Relaxed surfaces of AlMgB4 (P6/mmm)

Miller indices refer to the conventional cell with roughly a = 3.0 Å, c = 6.7 Å. A slab's termination, or an adsorbate's site, needn't be the most stable one. Unless it was free, the lattice is the bulk crystal's, which may come from another functional.

A (0001) slab (4 Al, 16 B and 4 Mg atoms), relaxed in r2SCAN:
24
Lattice="3.0306 0 0 0 5.2492 0 0 0 27.749" pbc="T T F"
Mg 0 0 7.26
B 1.515 0.895 8.943
B 0 1.757 8.949
B 0 3.492 8.949
B 1.515 4.354 8.943
Al 0 0 10.5
Al 1.515 2.625 10.467
B 1.515 0.875 12.082
B 0 1.751 12.078
B 0 3.498 12.078
B 1.515 4.374 12.082
Mg 0 0 13.874
Mg 1.515 2.625 13.875
B 1.515 0.873 15.671
B 0 1.75 15.667
B 0 3.499 15.667
B 1.515 4.376 15.671
Al 1.515 2.625 17.25
Al 0 0 17.282
B 1.515 0.867 18.8
B 0 1.73 18.806
B 0 3.52 18.806
B 1.515 4.382 18.8
Mg 1.515 2.625 20.489

A (0001) slab (2 Al, 8 B and 2 Mg atoms), relaxed in r2SCAN with the first 6 atoms held:
12
Lattice="3.0306 0 0 -1.5153 2.6246 0 0 0 25.9627" pbc="T T F"
Al 0 0 10.517
B 1.515 0.875 12.088
B 0 1.75 12.088
Mg 0 0 13.875
B 1.515 0.875 15.661
B 0 1.75 15.661
Mg 0 0 7.139
B 1.515 0.875 8.947
B 0 1.75 8.947
Al 0 0 17.286
B 1.515 0.875 18.77
B 0 1.75 18.77

A (10-12) slab (5 Al, 20 B and 5 Mg atoms), relaxed in r2SCAN:
30
Lattice="3.0306 0 0 0 8.5229 0 0 0 23.4129" pbc="T T F"
B 1.515 0.564 7.298
B 0 5.17 7.415
Mg 0 2.63 7.505
Al 1.515 6.778 7.456
B 0 0.158 7.695
B 1.515 4.543 7.936
B 0 7.587 9.223
B 1.515 3.46 9.366
Mg 1.515 1.037 9.674
Al 0 5.224 9.661
B 1.515 7.098 9.867
B 0 2.926 10.047
B 1.515 5.99 11.254
B 0 1.87 11.449
Al 1.515 3.673 11.706
Mg 0 7.935 11.706
B 0 5.477 11.964
B 1.515 1.357 12.159
B 0 4.421 13.366
B 1.515 0.249 13.546
Mg 1.515 6.31 13.739
Al 0 2.123 13.752
B 1.515 3.887 14.047
B 0 8.282 14.19
B 1.515 2.803 15.477
B 0 7.189 15.718
Mg 0 4.717 15.908
Al 1.515 0.569 15.957
B 0 2.177 15.998
B 1.515 6.782 16.115

A (10-13) slab (12 Al, 48 B and 12 Mg atoms), relaxed in r2SCAN:
72
Lattice="6.0613 0 0 1.5153 10.348 0 0 0 24.5382" pbc="T T F"
Mg 6.066 2.387 7.19
B 3.028 4.748 7.554
B 6.067 4.749 7.564
B 4.535 4.027 7.945
Al 1.523 6.298 7.905
Al 4.541 6.273 7.919
B 1.531 4.024 7.957
B 4.547 8.5 8.242
B 1.519 8.641 8.163
B 3.023 8.065 8.539
B 6.073 8.064 8.529
Mg 1.491 0.142 8.757
Mg 4.574 0.143 8.755
B 1.529 2.607 9.042
B 4.535 2.608 9.036
B 3.032 1.924 9.582
B 6.062 1.968 9.626
Al 3.033 4.25 9.709
Al 6.06 4.304 9.737
B 3.037 6.687 9.787
B 6.053 6.709 9.805
B 1.513 6.091 10.333
B 4.547 6.075 10.337
Mg 1.516 8.552 10.604
Mg 4.547 8.553 10.64
B 3.031 0.654 10.789
B 6.061 0.664 10.788
B 1.515 0.007 11.367
B 4.546 0.007 11.369
Al 1.52 2.331 11.386
Al 4.542 2.33 11.383
B 1.515 4.703 11.439
B 4.546 4.696 11.438
B 3.028 4.034 12.01
B 6.064 4.04 12.025
Mg 3.029 6.53 12.263
Mg 6.063 6.54 12.275
B 3.028 9.03 12.513
B 6.064 9.037 12.528
B 1.516 8.367 13.099
B 4.546 8.374 13.101
Al 3.035 0.392 13.155
Al 6.057 0.391 13.153
B 3.03 2.716 13.169
B 6.062 2.716 13.171
B 4.545 2.068 13.749
B 1.516 2.058 13.751
Mg 1.515 4.518 13.934
Mg 4.545 4.518 13.899
B 1.517 6.98 14.205
B 4.545 6.995 14.201
B 3.039 6.362 14.734
B 6.055 6.384 14.751
Al 3.032 8.766 14.801
Al 6.059 8.821 14.829
B 1.515 0.755 14.912
B 4.545 0.799 14.956
B 3.042 0.114 15.502
B 6.048 0.115 15.496
Mg 3.003 2.579 15.784
Mg 6.086 2.58 15.781
B 3.019 5.006 16.009
B 6.069 5.006 15.999
B 4.545 4.57 16.296
B 1.511 4.43 16.375
Al 1.508 6.772 16.633
Al 4.551 6.798 16.619
B 1.5 9.047 16.581
B 4.557 9.044 16.593
B 3.025 8.321 16.975
B 6.064 8.323 16.984
Mg 1.511 0.335 17.348

A (11-24) slab (10 Al, 40 B and 10 Mg atoms), relaxed in r2SCAN:
60
Lattice="5.2492 0 0 0 9.0456 0 0 0 24.5876" pbc="T T F"
Mg 2.625 3.581 7.154
B 1.86 1.057 7.308
B 3.389 1.057 7.308
B 1.812 5.907 7.434
B 3.438 5.907 7.434
Al 2.625 7.995 7.407
Al 0 6.983 8.078
Mg 0 2.438 8.218
B 0.831 0.133 8.288
B 4.418 0.133 8.288
B 0.855 4.786 8.354
B 4.394 4.786 8.354
Mg 2.625 1.481 9.528
B 1.757 3.798 9.506
B 3.493 3.798 9.506
Al 2.625 5.98 9.549
B 1.768 8.197 9.478
B 3.481 8.197 9.478
B 0.869 7.139 10.522
B 4.38 7.139 10.522
Mg 0 0.464 10.6
B 0.868 2.804 10.649
B 4.381 2.804 10.649
Al 0 4.964 10.566
Al 2.625 3.962 11.742
B 1.748 6.133 11.671
B 3.501 6.133 11.671
B 1.752 1.809 11.802
B 3.498 1.809 11.802
Mg 2.625 8.498 11.762
Al 0 2.96 12.846
B 0.873 5.113 12.786
B 4.376 5.113 12.786
Mg 0 7.47 12.826
B 0.877 0.789 12.917
B 4.372 0.789 12.917
B 1.756 4.119 13.939
B 3.493 4.119 13.939
Al 2.625 1.958 14.021
Mg 2.625 6.458 13.988
B 1.755 8.828 14.066
B 3.494 8.828 14.066
Al 0 0.942 15.038
B 0.868 3.124 15.082
B 4.381 3.124 15.082
Mg 0 5.441 15.06
B 0.856 7.771 15.11
B 4.393 7.771 15.11
B 1.77 2.136 16.233
B 3.48 2.136 16.233
B 1.794 6.789 16.3
B 3.456 6.789 16.3
Mg 2.625 4.484 16.369
Al 2.625 8.984 16.51
B 0.813 1.015 17.154
B 4.436 1.015 17.154
Al 0 7.973 17.181
B 0.765 5.865 17.28
B 4.484 5.865 17.28
Mg 0 3.341 17.433
